Relaxed structures: P63/mmc Li3As(10-10) on F-43m GaN(110)

2 cells of Li3As(10-10) on 5 of GaN(110), with [1-210] along [001]; the film is strained by +3.5% and +2.6% in the plane and −0.6% along its normal. The learned potential PET-MAD placed the film on the substrate, for up to three pairs of terminations. DFT then relaxed up to 6 Å on each side of the interface, with the rest of the substrate held and the rest of the film rigid, and the same atoms of each slab alone.

The interface (24 As, 60 Ga, 72 Li and 60 N atoms), relaxed in r2SCAN+rVV10:
216
Lattice="0 4.4965 0 -15.8976 0 0 0 0 56" pbc="T T F"
N -15.895 3.362 7.471
N -12.715 3.362 7.471
N -9.536 3.362 7.471
N -6.356 3.362 7.471
N -3.177 3.362 7.471
Ga -14.306 2.466 7.699
Ga -11.126 2.466 7.699
Ga -7.947 2.466 7.699
Ga -4.767 2.466 7.699
Ga -1.588 2.466 7.699
Ga -15.896 0.015 9.028
Ga -12.716 0.015 9.028
Ga -9.537 0.015 9.028
Ga -6.357 0.015 9.028
Ga -3.177 0.015 9.028
N -14.306 1.116 9.068
N -11.127 1.116 9.068
N -7.947 1.116 9.068
N -4.768 1.116 9.068
N -1.588 1.116 9.068
Ga -14.307 2.258 10.68
Ga -11.127 2.258 10.68
Ga -7.948 2.258 10.68
Ga -4.768 2.258 10.68
Ga -1.589 2.258 10.68
N -12.717 3.382 10.653
N -9.538 3.382 10.653
N -6.358 3.382 10.653
N -3.179 3.382 10.653
N 0.001 3.382 10.653
Ga -12.718 0 12.246
Ga -9.539 0 12.246
Ga -6.359 0 12.246
Ga -3.179 0 12.246
Ga 0 0 12.246
N -14.308 1.124 12.246
N -11.128 1.124 12.246
N -7.949 1.124 12.246
N -4.769 1.124 12.246
N -1.59 1.124 12.246
Ga -14.308 2.248 13.836
Ga -11.128 2.248 13.836
Ga -7.949 2.248 13.836
Ga -4.769 2.248 13.836
Ga -1.59 2.248 13.836
N -12.718 3.372 13.836
N -9.539 3.372 13.836
N -6.359 3.372 13.836
N -3.179 3.372 13.836
N 0 3.372 13.836
Ga -12.718 0 15.426
Ga -9.539 0 15.426
Ga -6.359 0 15.426
Ga -3.179 0 15.426
Ga 0 0 15.426
N -14.308 1.124 15.426
N -11.128 1.124 15.426
N -7.949 1.124 15.426
N -4.769 1.124 15.426
N -1.59 1.124 15.426
Ga -14.308 2.248 17.015
Ga -11.128 2.248 17.015
Ga -7.949 2.248 17.015
Ga -4.769 2.248 17.015
Ga -1.59 2.248 17.015
N -12.718 3.372 17.015
N -9.539 3.372 17.015
N -6.359 3.372 17.015
N -3.179 3.372 17.015
N 0 3.372 17.015
Ga -12.718 0 18.605
Ga -9.539 0 18.605
Ga -6.359 0 18.605
Ga -3.179 0 18.605
Ga 0 0 18.605
N -14.308 1.124 18.605
N -11.128 1.124 18.605
N -7.949 1.124 18.605
N -4.769 1.124 18.605
N -1.59 1.124 18.605
Ga -14.307 2.249 20.194
Ga -11.141 2.247 20.189
Ga -7.95 2.244 20.195
Ga -4.761 2.25 20.185
Ga -1.598 2.25 20.196
N -12.722 3.378 20.203
N -9.541 3.362 20.183
N -6.363 3.363 20.182
N -3.18 3.38 20.202
N -0.003 3.369 20.186
Ga -9.547 0.001 21.74
Ga -6.358 0.005 21.741
Ga -12.729 0.005 21.804
Ga -3.179 0.008 21.806
Ga -0.009 0.011 21.75
N -14.314 1.133 21.78
N -11.134 1.123 21.767
N -7.955 1.119 21.788
N -4.773 1.125 21.755
N -1.594 1.136 21.784
N -9.538 3.332 23.34
N -6.374 3.338 23.336
Ga -7.949 2.236 23.406
Ga -14.297 2.264 23.39
Ga -11.165 2.257 23.369
Ga -4.745 2.263 23.355
Ga -1.63 2.259 23.405
N -12.727 3.386 23.413
N -3.185 3.392 23.41
N -0.013 3.359 23.358
Ga -6.328 0.148 24.709
Ga -9.565 0.16 24.69
Ga -0.024 0.226 24.687
N -14.32 1.124 24.947
N -11.115 1.126 24.892
N -4.792 1.134 24.858
Ga -12.713 0.052 25.028
N -7.95 1.048 25.006
N -1.615 1.123 24.967
Ga -3.22 0.035 25.052
Li -4.572 1.723 26.639
Li -14.268 2.107 26.608
Li -11.324 1.73 26.685
Li -1.635 1.976 26.726
Li -7.967 1.076 26.997
As -3.626 3.936 27.433
As -12.499 3.962 27.432
Li -14.98 4.387 28.027
Li -5.688 2.929 28.734
As -0.05 2.175 28.823
As -8.122 2.599 28.884
Li -10.552 2.941 28.902
Li -13.397 2.247 28.992
Li -2.671 2.28 28.999
Li -4.085 0.174 29.889
Li -8.132 0.312 29.93
Li -12.225 0.146 29.961
Li -0.585 4.489 29.993
Li -14.789 2.333 31.229
As -12.086 2.395 31.215
Li -6.824 2.45 31.226
As -4.129 2.407 31.195
Li -9.394 2.43 31.28
Li -1.483 2.311 31.408
Li -13.436 0.135 32.498
Li -10.799 0.134 32.499
As -8.143 0.134 32.535
Li -5.487 0.135 32.498
Li -2.85 0.134 32.499
As -0.195 0.134 32.535
Li -12.115 2.382 33.729
Li -4.166 2.382 33.729
Li -8.143 2.383 33.764
Li -0.194 2.383 33.764
Li -14.775 0.138 34.992
As -12.118 0.133 34.959
Li -9.462 0.131 34.995
Li -6.826 0.138 34.992
As -4.169 0.133 34.959
Li -1.513 0.131 34.995
Li -13.436 2.383 36.24
Li -10.799 2.382 36.24
Li -5.487 2.383 36.24
Li -2.85 2.382 36.24
As -8.143 2.382 36.276
As -0.195 2.382 36.276
Li -12.115 0.134 37.47
Li -8.143 0.135 37.506
Li -4.166 0.134 37.47
Li -0.194 0.135 37.506
Li -14.775 2.386 38.734
As -12.118 2.382 38.701
Li -9.462 2.38 38.736
Li -6.826 2.386 38.734
As -4.169 2.382 38.701
Li -1.513 2.38 38.736
Li -13.436 0.135 39.981
Li -10.799 0.134 39.982
As -8.143 0.134 40.018
Li -5.487 0.135 39.981
Li -2.85 0.134 39.982
As -0.195 0.134 40.018
Li -12.115 2.382 41.212
Li -8.143 2.383 41.247
Li -4.166 2.382 41.212
Li -0.194 2.383 41.247
As -12.118 0.133 42.442
As -4.169 0.133 42.442
Li -14.775 0.138 42.475
Li -9.462 0.131 42.478
Li -6.826 0.138 42.475
Li -1.513 0.131 42.478
Li -13.438 2.385 43.715
Li -10.803 2.38 43.714
As -8.144 2.381 43.725
Li -5.49 2.385 43.715
Li -2.855 2.38 43.714
As -0.195 2.381 43.725
Li -12.115 0.132 44.945
Li -8.141 0.133 44.929
Li -4.166 0.132 44.945
Li -0.192 0.133 44.929
Li -14.785 2.384 46.157
Li -9.461 2.381 46.16
Li -6.836 2.384 46.157
Li -1.512 2.381 46.16
As -12.121 2.381 46.275
As -4.172 2.381 46.275
Li -13.54 0.135 47.306
Li -10.707 0.131 47.307
Li -5.591 0.135 47.306
Li -2.759 0.131 47.307
As -8.148 0.134 47.407
As -0.199 0.134 47.407
Li -8.138 2.381 48.62
Li -0.189 2.381 48.62

The strained slab of P63/mmc Li3As(10-10) alone (24 As and 72 Li atoms), relaxed in r2SCAN+rVV10:
96
Lattice="0 4.4965 0 -15.8976 0 0 0 0 35.84" pbc="T T F"
Li -12.151 2.411 6.773
Li -4.202 2.411 6.773
As -12.154 0.162 7.96
As -4.205 0.162 7.96
Li -14.717 0.163 8.089
Li -9.591 0.162 8.09
Li -6.769 0.163 8.089
Li -1.642 0.162 8.09
As -8.179 2.411 9.114
As -0.23 2.411 9.114
Li -13.463 2.411 9.235
Li -10.844 2.411 9.236
Li -5.514 2.411 9.235
Li -2.895 2.411 9.236
Li -12.153 0.162 10.453
Li -8.178 0.162 10.45
Li -4.204 0.162 10.453
Li -0.229 0.162 10.45
Li -14.813 2.412 11.68
As -12.153 2.411 11.673
Li -9.494 2.41 11.68
Li -6.864 2.412 11.68
As -4.204 2.411 11.673
Li -1.545 2.41 11.68
Li -13.471 0.163 12.93
Li -10.834 0.162 12.93
Li -5.522 0.163 12.93
Li -2.885 0.162 12.93
As -8.178 0.162 12.967
As -0.23 0.162 12.967
Li -12.15 2.411 14.161
Li -8.178 2.411 14.196
Li -4.201 2.411 14.161
Li -0.229 2.411 14.196
Li -14.81 0.166 15.424
As -12.153 0.162 15.391
Li -9.497 0.16 15.426
Li -6.861 0.166 15.424
As -4.204 0.162 15.391
Li -1.548 0.16 15.426
Li -13.471 2.412 16.672
Li -10.834 2.41 16.672
As -8.178 2.411 16.708
Li -5.522 2.412 16.672
Li -2.885 2.41 16.672
As -0.23 2.411 16.708
Li -12.15 0.162 17.902
Li -8.178 0.163 17.938
Li -4.201 0.162 17.902
Li -0.229 0.163 17.938
As -12.153 2.41 19.133
As -4.204 2.41 19.133
Li -14.81 2.414 19.166
Li -9.497 2.408 19.168
Li -6.861 2.414 19.166
Li -1.548 2.408 19.168
Li -13.471 0.163 20.413
Li -10.834 0.162 20.413
As -8.178 0.162 20.45
Li -5.522 0.163 20.413
Li -2.885 0.162 20.413
As -0.23 0.162 20.45
Li -12.15 2.411 21.644
Li -4.201 2.411 21.644
Li -8.178 2.411 21.679
Li -0.229 2.411 21.679
Li -14.81 0.166 22.907
As -12.153 0.162 22.874
Li -9.497 0.16 22.909
Li -6.861 0.166 22.907
As -4.204 0.162 22.874
Li -1.548 0.16 22.909
Li -13.473 2.413 24.147
Li -10.838 2.409 24.145
Li -5.525 2.413 24.147
Li -2.89 2.409 24.145
As -8.179 2.409 24.157
As -0.23 2.409 24.157
Li -12.15 0.16 25.377
Li -8.176 0.161 25.36
Li -4.201 0.16 25.377
Li -0.227 0.161 25.36
Li -14.82 2.412 26.588
Li -9.496 2.409 26.592
Li -6.871 2.412 26.588
Li -1.548 2.409 26.592
As -12.156 2.409 26.706
As -4.207 2.409 26.706
Li -13.575 0.163 27.738
Li -10.742 0.159 27.739
Li -5.626 0.163 27.738
Li -2.794 0.159 27.739
As -8.183 0.163 27.839
As -0.234 0.163 27.839
Li -8.173 2.409 29.052
Li -0.224 2.409 29.052
